Relaxed structures from a DFT study of an extra H atom in amorphous Ta50N32O18

They can include metastable forms, forms that only their symmetry keeps from distorting, and reference structures, such as a clean host or a free molecule. Many lattices were held, and may come from another functional. Learned potentials proposed many of the starting structures, and made any amorphous part.

A cell of the glass with one added H atom (1 H, 36 N, 20 O and 56 Ta atoms), relaxed in r2SCAN:
113
Lattice="10.8129 0.0609 -0.1128 0.0621 11.2094 0.1189 -0.1143 0.1203 11.2082" pbc="T T T"
N 6.314 6.305 0.009
Ta 2.323 3.619 0.105
Ta 7.151 8.294 0.213
N 3.616 8.819 0.315
N 9.123 5.959 0.377
Ta 7.673 2.53 0.461
O 10.284 9.026 0.596
Ta 9.593 11.053 0.581
N 3.65 5.382 0.746
Ta 1.622 9.232 0.681
Ta 10.241 4.096 0.817
O 9.72 1.93 0.86
Ta 4.942 1.907 1.032
Ta 4.718 7.314 1.145
O 6.411 10.064 1.11
O 0.69 10.957 1.271
Ta 2.144 0.962 1.431
Ta 1.831 6.139 1.43
N 6.046 3.658 1.488
Ta 4.274 10.392 1.517
Ta 7.29 5.384 1.695
Ta 9.957 7.473 1.796
O 8.205 8.473 1.908
N 3.129 2.734 2.036
N 8.589 3.76 2.269
Ta 7.026 0.179 2.45
N 1.198 7.903 2.365
N 10.764 5.524 2.474
O 9.152 11.138 2.526
Ta 4.35 4.277 2.822
N 5.341 6.191 2.85
N 4.557 8.741 2.893
Ta 9.701 2.025 2.994
O 1.08 1.661 3.079
Ta 1.238 3.782 3.058
Ta 6.632 7.966 3.225
N 3.312 11.127 3.239
Ta 6.902 2.79 3.251
N 2.67 5.495 3.444
N 7.979 6.237 3.432
Ta 2.302 9.261 3.483
O 10.036 7.966 3.731
Ta 3.033 1.778 4.129
Ta 9.379 4.638 4.095
Ta 0.927 6.641 4.217
Ta 3.883 7.208 4.232
Ta 5.015 10.333 4.318
N 6.73 0.53 4.412
Ta 6.207 5.479 4.622
O 0.981 10.09 4.596
O 10.007 1.379 4.883
N 7.488 3.857 5.148
N 0.62 4.707 5.076
Ta 8.689 7.231 5.13
Ta 2.892 4.557 5.441
Ta 7.684 9.883 5.373
N 4.342 0.82 5.544
O 1.761 1.208 5.587
Ta 5.572 3.045 5.716
Ta 0.416 2.805 5.864
Ta 0.475 8.743 5.857
Ta 8.56 2.324 6.013
N 4.486 6.082 6.009
N 9.337 8.972 6.143
N 5.884 9.857 6.273
Ta 5.953 7.73 6.387
O 8.209 0.25 6.494
Ta 6.134 0.689 6.673
Ta 3.736 9.918 6.704
Ta 3.055 1.95 6.939
Ta 0.043 5.808 6.861
Ta 7.811 5.094 6.957
Ta 2.967 7.026 7.131
N 1.92 8.952 7.212
O -0.009 11.142 7.743
N 5.072 2.382 7.815
Ta 4.854 4.627 7.807
N 0.862 2.353 7.859
N 4.469 8.451 7.878
N 6.367 6.123 7.985
Ta 8.991 7.875 7.959
H 7.952 9.509 8.043
N 3.146 0.169 8.138
O 8.864 1.877 8.148
Ta 1.874 4.152 8.258
N 9.342 5.717 8.409
Ta 9.899 3.583 8.469
N 1.412 6.252 8.469
Ta 9.182 10.985 8.46
O 6.826 0.473 8.605
Ta 7.014 2.661 8.782
Ta 0.95 8.298 8.928
O 9.995 9.289 9.028
Ta 1.318 0.702 9.067
Ta 5.432 7.317 9.287
Ta 3.897 2.032 9.592
N 3.484 4.205 9.572
O 7.745 7.593 9.637
Ta 3.742 9.712 9.629
O 10.17 0.54 9.927
Ta 7.646 5.473 9.886
Ta 2.968 6.286 9.945
N 1.665 10.001 9.901
O 5.77 9.274 9.993
N 8.559 3.62 10.138
N 0.476 4 10.106
Ta 10.727 6.07 10.162
Ta 6.494 0.27 10.58
O 8.158 10.23 10.621
N 4.46 0.363 10.706
N 1.978 1.703 10.665
Ta 5.11 4.55 10.822
N 1.347 7.432 10.843

A cell of the glass after its guest was taken out (36 N, 20 O and 56 Ta atoms), relaxed in r2SCAN:
112
Lattice="10.8129 0.0609 -0.1128 0.0621 11.2094 0.1189 -0.1143 0.1203 11.2082" pbc="T T T"
N 6.319 6.309 0.011
Ta 2.315 3.63 0.114
Ta 7.151 8.31 0.21
N 3.596 8.816 0.33
Ta 7.671 2.523 0.442
N 9.129 5.953 0.371
Ta 9.582 11.065 0.55
O 10.278 9.035 0.595
Ta 1.606 9.249 0.688
O 9.716 1.942 0.848
Ta 10.243 4.09 0.822
N 3.653 5.392 0.755
Ta 4.938 1.913 1.065
O 6.412 10.085 1.118
Ta 4.72 7.321 1.152
O 0.679 10.979 1.25
Ta 2.142 0.959 1.445
Ta 1.831 6.149 1.434
N 6.061 3.663 1.486
Ta 4.278 10.395 1.516
Ta 7.309 5.384 1.682
Ta 9.957 7.481 1.799
O 8.203 8.474 1.914
N 3.123 2.738 2.05
N 8.595 3.757 2.267
N 1.195 7.912 2.366
Ta 7.037 0.176 2.485
N 10.762 5.526 2.476
O 9.155 11.143 2.499
Ta 4.35 4.293 2.816
N 5.335 6.213 2.862
N 4.556 8.753 2.905
Ta 9.703 2.02 2.985
O 1.068 1.661 3.083
Ta 1.244 3.782 3.054
Ta 6.902 2.798 3.246
Ta 6.633 7.97 3.225
N 3.313 11.143 3.24
N 7.972 6.232 3.43
N 2.674 5.498 3.45
Ta 2.305 9.261 3.486
O 10.038 7.967 3.732
Ta 3.014 1.781 4.144
Ta 9.38 4.635 4.089
Ta 0.929 6.637 4.215
Ta 3.881 7.218 4.244
Ta 5.005 10.378 4.318
N 6.694 0.538 4.437
Ta 6.197 5.484 4.629
O 0.99 10.09 4.607
O 10.014 1.378 4.873
N 7.47 3.85 5.136
N 0.626 4.698 5.069
Ta 8.699 7.205 5.128
Ta 2.892 4.558 5.444
N 4.323 0.843 5.55
Ta 7.698 9.809 5.466
O 1.754 1.205 5.598
Ta 5.55 3.043 5.706
Ta 0.413 2.802 5.865
Ta 0.491 8.732 5.857
Ta 8.56 2.325 5.988
N 4.487 6.073 6.017
N 9.366 8.913 6.188
N 5.816 9.865 6.258
Ta 5.957 7.751 6.4
O 8.23 0.243 6.469
Ta 6.137 0.67 6.639
Ta 3.731 9.929 6.706
Ta 7.81 5.082 6.939
Ta 0.068 5.79 6.866
Ta 3.048 1.948 6.96
Ta 2.972 7.024 7.136
N 1.92 8.928 7.229
O 0.038 11.157 7.698
N 5.069 2.381 7.81
Ta 4.857 4.627 7.807
N 0.872 2.353 7.867
Ta 9.033 7.777 7.924
N 4.461 8.444 7.888
N 6.378 6.122 7.977
O 8.868 1.887 8.116
N 3.156 0.147 8.152
Ta 1.883 4.148 8.268
N 9.349 5.69 8.392
Ta 9.238 11.021 8.39
Ta 9.904 3.582 8.459
N 1.423 6.254 8.476
O 6.855 0.437 8.576
Ta 7.014 2.647 8.757
Ta 0.928 8.304 8.944
O 9.915 9.3 8.971
Ta 1.349 0.721 9.091
Ta 5.455 7.316 9.289
Ta 3.934 2.04 9.605
N 3.489 4.215 9.577
O 7.738 7.595 9.63
Ta 3.703 9.649 9.628
O 10.167 0.558 9.898
Ta 7.643 5.474 9.876
N 1.625 10.012 9.91
Ta 2.969 6.3 9.952
O 5.744 9.276 10
N 8.545 3.613 10.117
N 0.474 3.997 10.107
Ta 10.727 6.069 10.167
Ta 6.495 0.285 10.561
O 8.133 10.213 10.647
N 4.471 0.392 10.743
N 2.003 1.719 10.683
Ta 5.11 4.556 10.83
N 1.336 7.435 10.851

A cell of the glass with one added H atom (1 H, 36 N, 20 O and 56 Ta atoms), relaxed in r2SCAN:
113
Lattice="11.3117 -0.0504 -0.1958 -0.054 11.1777 -0.075 -0.2001 -0.0748 10.9276" pbc="T T T"
N 8.035 3.367 0.044
N 6.915 6.169 0.266
O 3.577 0.819 0.477
Ta 9.705 2.143 0.508
Ta 3.76 4.59 0.506
N 1.323 6.168 0.561
O 0.515 9.377 0.559
Ta 9.858 10.025 0.646
N 5.509 3.804 0.832
Ta 10.96 7.207 0.802
Ta 8.961 5.143 1.002
O 0.373 2.364 1.097
N 4.248 6.611 1.09
Ta 7.539 7.989 1.152
O 8.009 1.095 1.254
Ta 0.425 4.397 1.275
N 3.023 9.384 1.428
Ta 6.605 10.642 1.375
Ta 7.021 2.824 1.772
N 2.482 4.107 1.95
O 10.359 0.462 1.966
Ta 3.712 0.02 2.137
N 9.23 6.97 2.109
N 8.404 9.743 2.134
O 5.546 1.171 2.238
Ta 5.737 5.547 2.232
Ta 2.444 6.497 2.226
Ta 4.686 8.397 2.2
Ta 1.176 9.066 2.619
O 1.708 0.091 2.692
N 7.667 4.65 2.703
Ta 0.41 1.767 3.045
N 6.625 7.36 3.064
Ta 9.791 8.589 3.297
Ta 8.839 0.481 3.361
Ta 9.452 3.599 3.412
N 0.209 3.788 3.512
Ta 3.598 4.29 3.569
N 7.82 2.206 3.814
Ta 0.128 5.821 4.032
Ta 6.861 9.338 3.967
N 2.284 5.811 4.143
Ta 8.342 6.267 4.074
O 3.9 0.228 4.192
N 0.095 9.767 4.248
Ta 6.007 1.208 4.336
N 4.807 8.714 4.314
O 1.939 1.954 4.395
Ta 6.574 3.92 4.423
O 4.642 2.853 4.466
N 8.775 10.026 4.565
Ta 2.896 7.819 4.657
Ta 1.879 10.813 4.746
Ta 5.596 6.683 4.897
N 10.086 7.173 5.008
Ta 10.375 11.065 5.366
Ta 0.379 2.863 5.607
Ta 8.599 2.273 5.857
N 7.377 6.997 5.931
Ta 0.43 8.351 5.875
Ta 4.618 10.277 5.876
Ta 3.24 2.105 5.991
N 5.729 4.804 6.081
Ta 2.156 5.237 6.135
Ta 8.671 8.675 6.112
N 6.628 9.575 6.07
N 3.891 6.769 6.18
N 5.225 1.081 6.258
O 0.854 10.349 6.521
N 10.508 1.632 6.587
Ta 10.607 5.578 6.572
O 8.98 10.704 6.926
Ta 7.641 5.144 7.025
Ta 5.699 2.923 7.081
Ta 6.935 0.195 7.234
N 0.682 4.179 7.214
N 3.472 3.685 7.307
O 9.141 3.784 7.318
Ta 6.202 8.192 7.544
Ta 4.529 5.465 7.652
N 0.57 7.305 7.733
Ta 2.824 7.795 7.669
Ta 2.294 0.195 7.771
N 9.264 6.183 8.024
N 8.159 8.523 8.206
Ta 10.151 0.677 8.441
Ta 1.839 3.017 8.517
N 6.298 6.221 8.511
Ta 10.274 8.109 8.581
O 10.735 9.943 8.591
Ta 7.903 2.556 8.731
O 0.87 1.235 8.797
N 2.398 9.637 8.75
Ta 4.513 9.994 8.765
O 7.931 0.427 9.072
N 5.798 2.495 9.108
Ta 9.972 4.548 9.271
N 9.845 2.465 9.426
Ta 1.106 6.102 9.429
Ta 8.025 6.76 9.565
O 4.377 5.143 9.663
N 2.812 7.166 9.721
Ta 7.28 9.699 9.704
Ta 4.278 1.392 9.778
Ta 6.361 4.419 9.879
N 0.642 4.18 9.96
O 3.067 2.98 10.082
Ta 4.885 7.17 10.115
H 4.151 8.922 10.429
O 5.621 10.911 10.368
O 10.087 0.317 10.489
Ta 2.088 8.836 10.481
N 9.07 8.303 10.602

A cell of the glass after its guest was taken out (36 N, 20 O and 56 Ta atoms), relaxed in r2SCAN:
112
Lattice="11.3117 -0.0504 -0.1958 -0.054 11.1777 -0.075 -0.2001 -0.0748 10.9276" pbc="T T T"
N 8.03 3.366 0.045
N 6.943 6.17 0.281
O 3.567 0.829 0.472
Ta 9.701 2.14 0.511
Ta 3.761 4.609 0.501
N 1.322 6.191 0.546
O 0.511 9.374 0.589
Ta 9.871 10.024 0.658
N 5.51 3.824 0.834
Ta 10.943 7.209 0.78
Ta 8.959 5.143 1
O 0.37 2.365 1.101
N 4.25 6.622 1.092
Ta 7.54 7.99 1.166
O 7.999 1.094 1.254
Ta 0.426 4.399 1.26
N 3.013 9.406 1.423
Ta 6.59 10.633 1.357
Ta 7.015 2.823 1.769
N 2.477 4.115 1.94
O 10.349 0.472 1.963
Ta 3.7 0.031 2.133
N 9.226 6.971 2.111
N 8.394 9.746 2.13
O 5.542 1.17 2.232
Ta 5.735 5.549 2.242
Ta 2.437 6.492 2.221
Ta 4.672 8.42 2.161
Ta 1.183 9.069 2.627
O 1.704 0.1 2.705
N 7.663 4.649 2.703
Ta 0.407 1.77 3.054
N 6.626 7.356 3.067
Ta 9.791 8.595 3.296
Ta 8.827 0.479 3.358
Ta 9.448 3.6 3.408
N 0.206 3.787 3.513
Ta 3.591 4.285 3.564
N 7.812 2.206 3.813
Ta 0.122 5.819 4.029
Ta 6.853 9.335 3.964
N 2.277 5.806 4.137
Ta 8.341 6.264 4.072
O 3.906 0.215 4.197
Ta 5.999 1.201 4.333
N 4.804 8.715 4.308
N 0.099 9.77 4.25
O 1.942 1.956 4.403
Ta 6.564 3.917 4.426
O 4.633 2.842 4.454
Ta 2.9 7.814 4.642
N 8.773 10.024 4.564
Ta 1.886 10.812 4.758
Ta 5.595 6.683 4.906
N 10.088 7.169 5.006
Ta 10.378 11.069 5.356
Ta 0.38 2.866 5.611
Ta 8.598 2.286 5.853
N 7.379 6.994 5.93
Ta 0.43 8.353 5.871
Ta 4.634 10.263 5.879
Ta 3.247 2.109 6.004
N 5.722 4.796 6.082
Ta 2.153 5.239 6.128
Ta 8.68 8.667 6.109
N 6.632 9.574 6.072
N 3.878 6.754 6.167
N 5.242 1.058 6.27
O 0.854 10.351 6.526
N 10.505 1.632 6.585
Ta 10.611 5.586 6.572
O 9.001 10.675 6.926
Ta 7.634 5.145 7.032
Ta 5.702 2.909 7.09
Ta 7.014 0.207 7.201
N 0.679 4.185 7.219
N 3.469 3.692 7.315
O 9.131 3.781 7.326
Ta 6.204 8.197 7.561
Ta 4.533 5.474 7.651
N 0.577 7.303 7.728
Ta 2.825 7.79 7.657
Ta 2.304 0.196 7.79
N 9.267 6.181 8.02
N 8.176 8.515 8.201
Ta 10.156 0.671 8.441
Ta 1.832 3.02 8.518
N 6.307 6.219 8.517
Ta 10.292 8.101 8.58
O 10.74 9.94 8.602
Ta 7.893 2.559 8.74
O 0.864 1.23 8.796
N 2.414 9.634 8.758
Ta 4.509 9.958 8.829
O 7.943 0.421 9.061
N 5.79 2.504 9.122
Ta 9.97 4.544 9.269
N 9.84 2.458 9.426
Ta 1.11 6.086 9.413
Ta 8.039 6.762 9.566
O 4.37 5.144 9.653
N 2.823 7.16 9.714
Ta 7.285 9.69 9.695
Ta 4.254 1.414 9.778
Ta 6.36 4.435 9.889
N 0.636 4.174 9.967
O 3.05 2.992 10.09
Ta 4.897 7.179 10.126
O 5.624 10.931 10.339
O 10.082 0.312 10.49
Ta 2.097 8.809 10.467
N 9.066 8.311 10.603

A cell of the glass with one added H atom (1 H, 36 N, 20 O and 56 Ta atoms), relaxed in r2SCAN:
113
Lattice="11.033 0.027 0.0699 0.0277 11.1666 0.1442 0.0723 0.1456 11.45" pbc="T T T"
Ta 6.159 3.779 0.308
Ta 8.216 1.68 0.414
N 5.382 5.713 0.357
Ta 5.406 0.566 0.535
N 4.632 2.501 0.613
N 1.96 1.536 0.747
Ta 5.35 8.948 0.652
O 8.411 6.363 0.8
N 10.983 5.161 0.904
Ta 9.05 4.335 1.047
Ta 0.065 9.551 1.06
N 9.088 10.916 1.142
N 10.048 2.48 1.173
N 1.967 7.021 1.169
N 3.778 10.531 1.478
Ta 0.969 3.278 1.628
Ta 3.711 6.039 1.648
N 2.828 4.199 1.913
Ta 6.805 6.005 1.919
O 10.295 7.841 1.9
N 6.687 8.302 2.114
Ta 2.729 8.719 2.153
Ta 1.824 0.312 2.383
Ta 7.407 10.29 2.385
N 5.878 4.068 2.491
Ta 9.839 0.845 2.596
Ta 4.207 2.762 2.707
Ta 0.709 6.242 2.658
Ta 7.32 2.633 2.895
N 8.402 4.754 2.911
N 0.095 10.341 2.967
N 5.133 6.425 3.217
Ta 4.745 11.002 3.346
N 0.516 4.336 3.36
N 5.863 1.497 3.574
O 4.215 8.903 3.592
Ta 9.964 8.791 3.765
O 8.956 2.161 4.004
Ta 6.37 7.941 4.136
Ta 2.478 4.334 4.152
N 10.483 6.774 4.245
N 6.595 10.091 4.294
Ta 3.5 7.013 4.42
Ta 5.436 4.762 4.468
Ta 8.724 5.828 4.533
Ta 10.909 2.755 4.571
O 8.296 7.917 4.603
Ta 2.632 1.462 4.883
Ta 8.359 0.186 5.007
O 6.898 3.45 4.998
Ta 0.492 10.759 4.956
O 6.83 6.095 5.268
N 4.23 0.169 5.359
Ta 0.869 7.739 5.422
Ta 3.171 9.525 5.387
Ta 5.568 1.866 5.558
N 9.593 4.403 5.609
N 3.741 5.288 5.64
N 1.63 3.181 5.692
N 4.928 8.235 5.84
Ta 8.456 2.77 6.291
Ta 5.871 10.153 6.295
N 1.538 0.637 6.655
Ta 9.69 9.397 6.715
N 2.473 8.197 6.847
Ta 0.114 4.087 6.913
N 7.745 9.909 6.87
Ta 10.484 1.031 7.015
Ta 3.409 3.556 6.957
N 0.504 6.272 6.969
O 5.415 3.289 7.076
Ta 2.525 6.082 7.326
Ta 3.593 0.462 7.448
O 8.853 7.583 7.386
N 5.722 0.582 7.605
Ta 1.388 9.837 7.553
Ta 4.394 8.232 7.886
Ta 7.821 0.368 8.05
H 4.09 5.069 8.122
N 7.688 2.577 8.191
N 1.797 4.189 8.204
Ta 10.574 7.367 8.426
Ta 1.545 2.036 8.553
Ta 7.338 8.489 8.563
N 3.644 2.27 8.764
N 5.818 7.089 8.823
Ta 5.754 2.26 8.882
O 10.3 4.755 8.886
N 10.712 1.219 9.101
Ta 9.522 2.926 9.079
N 3.107 6.985 9.074
O 2.258 11.087 9.093
O 0.826 8.748 9.232
Ta 10.312 10.336 9.409
Ta 5.467 10.504 9.579
O 5.628 4.078 9.816
O 9.174 7.025 9.788
Ta 4.637 5.919 9.85
Ta 0.929 4.454 10.112
O 0.679 6.584 10.098
N 6.859 0.887 10.159
O 3.886 9.301 10.321
O 2.929 4.652 10.548
N 6.669 8.921 10.486
Ta 3.12 2.663 10.8
O 8.153 3.725 10.848
Ta 2.269 7.943 10.775
Ta 8.021 10.404 10.946
O 0.609 10.835 10.917
Ta 0.205 1.707 10.989
O 9.742 9.083 11.09
Ta 2.697 10.829 11.153
Ta 10.208 7.097 11.453

A cell of the glass after its guest was taken out (36 N, 20 O and 56 Ta atoms), relaxed in r2SCAN:
112
Lattice="11.033 0.027 0.0699 0.0277 11.1666 0.1442 0.0723 0.1456 11.45" pbc="T T T"
Ta 6.12 3.745 0.315
Ta 5.42 0.677 0.396
Ta 8.197 1.674 0.385
N 5.369 5.758 0.356
N 1.967 1.562 0.724
Ta 5.346 8.977 0.656
N 4.555 2.529 0.763
O 8.391 6.363 0.789
N 10.965 5.158 0.898
Ta 9.028 4.334 1.045
Ta 0.099 9.552 1.049
N 9.086 10.914 1.136
N 10.025 2.479 1.155
N 1.969 7.037 1.17
N 3.801 10.586 1.474
Ta 0.964 3.281 1.63
Ta 3.701 6.044 1.695
Ta 6.774 5.996 1.896
O 10.289 7.855 1.885
N 2.776 4.243 1.958
N 6.681 8.3 2.113
Ta 2.727 8.737 2.155
Ta 1.836 0.332 2.365
Ta 7.396 10.29 2.382
N 5.862 4.086 2.508
Ta 9.83 0.855 2.577
Ta 0.694 6.237 2.639
Ta 4.167 2.809 2.805
Ta 7.294 2.641 2.899
N 8.389 4.766 2.916
N 0.104 10.356 2.956
N 5.138 6.439 3.242
Ta 4.77 11.007 3.325
N 0.472 4.335 3.361
N 5.83 1.516 3.591
O 4.211 8.924 3.591
Ta 9.971 8.803 3.746
O 8.939 2.17 3.981
Ta 6.37 7.96 4.136
Ta 2.419 4.388 4.183
N 10.49 6.79 4.232
N 6.602 10.1 4.291
Ta 3.508 7.029 4.443
Ta 5.403 4.765 4.502
Ta 8.746 5.816 4.535
Ta 10.88 2.752 4.584
O 8.304 7.912 4.56
Ta 2.641 1.466 4.892
Ta 0.492 10.783 4.946
Ta 8.358 0.199 5.016
O 6.885 3.45 5.013
O 6.854 6.104 5.229
N 4.249 0.165 5.354
Ta 0.864 7.748 5.422
Ta 3.163 9.542 5.382
Ta 5.582 1.861 5.599
N 9.58 4.398 5.632
N 1.627 3.168 5.685
N 3.742 5.31 5.696
N 4.932 8.232 5.82
Ta 8.435 2.776 6.323
Ta 5.88 10.14 6.286
N 1.543 0.645 6.66
Ta 9.702 9.401 6.72
N 2.479 8.198 6.838
Ta 3.417 3.547 6.939
Ta 0.137 4.095 6.907
N 7.759 9.91 6.858
Ta 10.484 1.045 7.004
N 0.484 6.271 6.96
O 5.411 3.293 7.119
Ta 2.492 6.08 7.302
Ta 3.61 0.427 7.446
O 8.865 7.582 7.374
N 5.731 0.569 7.61
Ta 1.405 9.838 7.551
Ta 4.42 8.188 7.863
Ta 7.829 0.348 8.057
N 7.685 2.558 8.228
N 1.832 4.18 8.214
Ta 10.575 7.369 8.43
Ta 1.55 2.023 8.543
Ta 7.337 8.45 8.562
N 3.643 2.252 8.724
N 5.838 7.031 8.776
O 10.31 4.749 8.892
Ta 5.744 2.216 8.951
N 10.702 1.219 9.104
Ta 9.52 2.931 9.08
N 3.15 6.938 9.051
O 2.268 11.078 9.095
O 0.842 8.749 9.232
Ta 10.336 10.341 9.407
Ta 5.477 10.418 9.527
O 5.575 4.078 9.802
O 9.173 7.017 9.786
Ta 4.661 5.903 9.882
N 6.901 0.761 10.111
Ta 0.949 4.444 10.103
O 0.687 6.579 10.1
O 3.878 9.28 10.347
O 2.948 4.641 10.546
N 6.67 8.88 10.5
Ta 3.202 2.654 10.772
O 8.145 3.726 10.843
Ta 2.265 7.935 10.773
O 0.631 10.85 10.917
Ta 0.229 1.73 10.99
Ta 8.039 10.341 10.972
O 9.773 9.081 11.067
Ta 2.73 10.85 11.152
Ta 10.204 7.077 11.458
